Relaxed point defects in Ba3InB3O9 (R-3)

Each is one defect in a periodic cell, named by the atoms that it adds and removes. Nearby atoms may have rearranged, and its site needn't be the most stable one. Unless it was free, the lattice is the bulk crystal's, which may come from another functional.

Be in place of one B atom (B11Ba12BeIn4O36, charge +1), loosely relaxed in r2SCAN:
64
Lattice="6.3911 -3.6899 6.2676 -6.3911 -3.6899 6.2676 0 -7.3798 -6.2676" pbc="T T T"
O -0.483 -5.57 -2.801
O -1.377 -8.677 -2.742
O 1.738 -7.955 -2.731
In -0.055 -7.377 -1.688
O 0.323 -9.17 -0.453
O -1.832 -6.837 -0.519
O 1.15 -6.136 -0.522
Ba -0.723 -4.047 -0.447
Ba 3.105 -8.383 -0.321
Ba -2.527 -9.549 -0.249
B -1.906 -6.767 0.85
B 0.475 -9.416 0.905
Be 0.754 -6.157 0.928
O 4.73 -11.441 1.324
O 1.532 -10.163 1.341
O -5.816 -9.424 1.317
O 1.161 -1.329 1.33
O -3.029 -7.13 1.514
O -0.799 -6.17 1.532
O 4.918 -8.181 1.611
O -3.164 -11.215 1.74
O -1.665 -2.76 1.681
O -0.503 -8.963 1.798
O 1.674 -5.306 1.944
B 5.896 -8.995 2.107
O 1.699 -6.818 2.071
B -4.364 -11.706 2.181
B -1.518 -1.482 2.151
Ba -3.191 -4.728 2.84
Ba -0.615 -11.487 2.891
Ba 4.063 -5.895 2.856
Ba 3.24 -10.032 3.347
In -0.067 -7.445 3.309
Ba -3.937 -8.887 3.42
Ba 0.64 -3.259 3.457
B 1.576 -13.302 4.047
B -5.836 -5.708 4.047
B 4.356 -3.048 4.042
O 1.746 -12.037 4.535
O 1.162 -8.715 4.529
O -4.872 -6.542 4.538
O 3.151 -3.51 4.493
O -1.759 -7.706 4.556
O 0.494 -5.758 4.555
O 3.223 -7.51 4.835
O 5.886 -5.278 4.849
O -1.154 -13.435 4.881
O -1.742 -10.081 4.896
O -1.527 -4.516 4.921
O -4.675 -3.357 4.863
B 2.049 -7.992 5.337
B -1.572 -8.823 5.387
B -0.502 -5.292 5.395
In 0.014 -14.735 6.231
Ba 0.7 -10.615 6.522
Ba -3.098 -6.233 6.514
Ba 2.511 -5.159 6.487
O -1.322 -8.613 6.73
O 1.788 -7.885 6.694
O -0.411 -5.527 6.758
In 0.039 -7.34 7.847
O 0.514 -9.14 8.948
O -1.752 -6.829 8.946
O 1.403 -6.093 8.944

Be in place of one B atom (B11Ba12BeIn4O36, atomic moments summing to 0.9 μB), loosely relaxed in r2SCAN:
64
Lattice="6.3911 -3.6899 6.2676 -6.3911 -3.6899 6.2676 0 -7.3798 -6.2676" pbc="T T T"
O -1.356 -8.61 -2.708
O 1.746 -7.952 -2.715
O -0.43 -5.566 -2.734
In -0.016 -7.354 -1.603
O -1.759 -6.806 -0.453
O 1.349 -6.13 -0.517
O 0.384 -9.14 -0.443
Ba -2.511 -9.533 -0.268
Ba 3.125 -8.44 -0.266
Ba -0.644 -4.112 -0.286
B 0.454 -9.441 0.915
B -1.983 -6.75 0.919
Be 1.429 -6.047 0.994
O 1.464 -10.258 1.35
O -5.83 -9.439 1.349
O 1.137 -1.293 1.343
O 4.698 -11.405 1.35
O -3.178 -7.212 1.404
O 1.707 -4.585 1.378
O -3.175 -11.209 1.738
O 4.918 -8.196 1.695
O -1.062 -6.093 1.74
O -1.724 -2.714 1.747
O -0.576 -9.042 1.764
O 1.744 -7.187 1.944
B -4.375 -11.69 2.189
B 5.914 -9.002 2.172
B -1.547 -1.433 2.195
Ba -0.633 -11.505 2.871
Ba 3.893 -5.897 2.853
Ba -3.231 -4.777 2.869
In 0.023 -7.425 3.175
Ba 3.22 -9.937 3.358
Ba -3.868 -8.896 3.387
Ba 0.609 -3.225 3.424
B 4.353 -3.077 4.05
B 1.554 -13.309 4.053
B -5.904 -5.752 4.056
O 1.741 -12.034 4.512
O -1.682 -7.721 4.504
O -4.894 -6.549 4.522
O 0.555 -5.728 4.51
O 3.154 -3.557 4.5
O 1.145 -8.716 4.575
O -1.159 -13.468 4.896
O -1.723 -10.1 4.884
O 3.226 -7.529 4.9
O 5.844 -5.325 4.89
O -1.485 -4.505 4.893
O -4.693 -3.346 4.892
B -1.541 -8.826 5.348
B -0.472 -5.307 5.35
B 2.039 -8.012 5.38
Ba 0.65 -10.636 6.531
Ba -3.114 -6.272 6.518
Ba 2.504 -5.207 6.528
O -1.352 -8.623 6.711
O 1.779 -7.917 6.743
O -0.403 -5.586 6.712
In 0.005 -7.381 7.841
O 0.418 -9.18 8.959
O -1.759 -6.832 8.955
O 1.357 -6.13 8.96
In -0.002 -7.374 12.515

Be in place of one B atom (B23Ba24BeIn8O72, charge -1), relaxed in r2SCAN:
128
Lattice="-6.3911 11.0697 0 6.3911 11.0697 0 0 7.3798 -12.5352" pbc="T T T"
Ba 0.632 11.494 -12.273
Ba -3.128 15.831 -12.287
Ba 2.503 16.936 -12.269
O -1.358 13.523 -12.099
O -0.403 16.557 -12.082
O 1.766 14.212 -12.048
B 0.471 20.086 -11.602
B -2.03 22.767 -11.61
B 1.546 23.583 -11.607
O 0.544 9.014 -11.182
O -5.245 17.133 -11.208
O 4.699 18.103 -11.174
O -3.223 22.283 -11.15
O 1.485 19.284 -11.15
O 1.735 24.858 -11.149
In -0.006 14.761 -10.957
O -1.499 10.248 -10.823
O 4.656 15.725 -10.777
O -3.172 18.298 -10.811
O -0.557 20.501 -10.755
O 1.686 22.48 -10.763
O -1.145 23.441 -10.766
B -0.496 9.442 -10.351
B -4.364 17.801 -10.352
B 4.844 17.005 -10.326
O 0.375 12.963 -9.835
O -1.763 15.32 -9.833
O 1.35 16.009 -9.834
Ba -2.508 12.581 -9.658
Ba -0.64 18.015 -9.661
Ba 3.131 13.659 -9.639
In -0.011 22.139 -9.395
Ba 3.257 19.535 -9.131
Ba -3.904 20.588 -9.117
Ba 0.63 26.259 -9.128
O -0.438 9.175 -8.995
O 5.039 17.213 -8.965
O -4.635 17.829 -8.996
B 0.468 12.699 -8.471
B -2.038 15.383 -8.466
B 1.542 16.211 -8.471
O 1.491 11.909 -8.028
O -3.228 14.886 -8.015
O 1.726 17.487 -8.016
O 1.142 20.845 -8.037
O -1.704 21.796 -8.036
O 0.543 23.767 -8.03
In 0.01 7.386 -7.834
O -3.168 10.928 -7.654
O 4.906 13.937 -7.651
O -1.711 19.417 -7.656
O -0.554 13.121 -7.623
O 1.681 15.109 -7.63
O -1.159 16.063 -7.624
B -1.543 20.694 -7.195
B 2.027 21.52 -7.194
B -0.486 24.197 -7.187
O 1.367 8.597 -6.822
O 0.375 5.557 -6.709
O -1.776 7.922 -6.711
Ba -0.56 10.616 -6.511
Ba 3.885 16.271 -6.525
Ba -3.297 17.414 -6.506
In -0.014 14.77 -6.263
Ba 3.218 12.109 -5.968
Ba -3.88 13.238 -6.005
Ba 0.628 18.885 -5.998
O -1.344 20.891 -5.832
O 1.756 21.584 -5.831
O -0.411 23.924 -5.826
B 0.456 5.284 -5.346
B -2.02 7.993 -5.344
Be 1.52 8.807 -5.304
O 1.126 13.497 -4.9
O -1.701 14.426 -4.899
O -4.933 15.535 -4.894
O 0.564 16.404 -4.895
O 3.172 18.596 -4.87
O 1.753 10.232 -4.816
In -0.001 22.134 -4.7
O -0.575 5.702 -4.502
O -1.12 8.659 -4.513
O -1.735 12.046 -4.511
O 3.22 14.626 -4.506
O -1.472 17.634 -4.523
O 1.763 7.565 -4.385
B -1.556 13.323 -4.053
B 2.015 14.157 -4.058
B -0.466 16.836 -4.058
O 4.654 11.628 -3.555
O -5.026 12.307 -3.58
O 0.415 20.346 -3.58
Ba -0.632 3.248 -3.396
Ba 3.812 8.91 -3.409
Ba -3.235 9.982 -3.408
In 0.064 7.357 -3.144
Ba 0.634 11.491 -2.88
Ba -3.159 15.908 -2.911
Ba 2.528 16.933 -2.869
O -1.374 13.532 -2.69
O 1.749 14.218 -2.692
O -0.393 16.57 -2.694
B 4.381 11.689 -2.194
B -4.833 12.515 -2.218
B 0.48 20.077 -2.219
O -1.657 7.033 -1.782
O -4.653 13.792 -1.762
O 1.492 19.275 -1.757
O 1.144 6.046 -1.694
O 0.56 9.016 -1.743
O 3.184 11.218 -1.729
In -0.011 14.769 -1.575
O -1.726 4.657 -1.378
O -1.497 10.225 -1.375
O -4.685 11.413 -1.374
O 5.262 12.371 -1.353
O -0.545 20.505 -1.375
O 3.219 7.236 -1.344
B -1.53 5.936 -0.931
B 2.03 6.746 -0.878
B -0.474 9.438 -0.916
O 0.39 12.984 -0.426
O -1.76 15.332 -0.44
O 1.354 16.003 -0.435
Ba -2.507 12.597 -0.271
Ba 3.128 13.676 -0.271
Ba -0.628 18.029 -0.26
In -6.383 11.067 -0.007
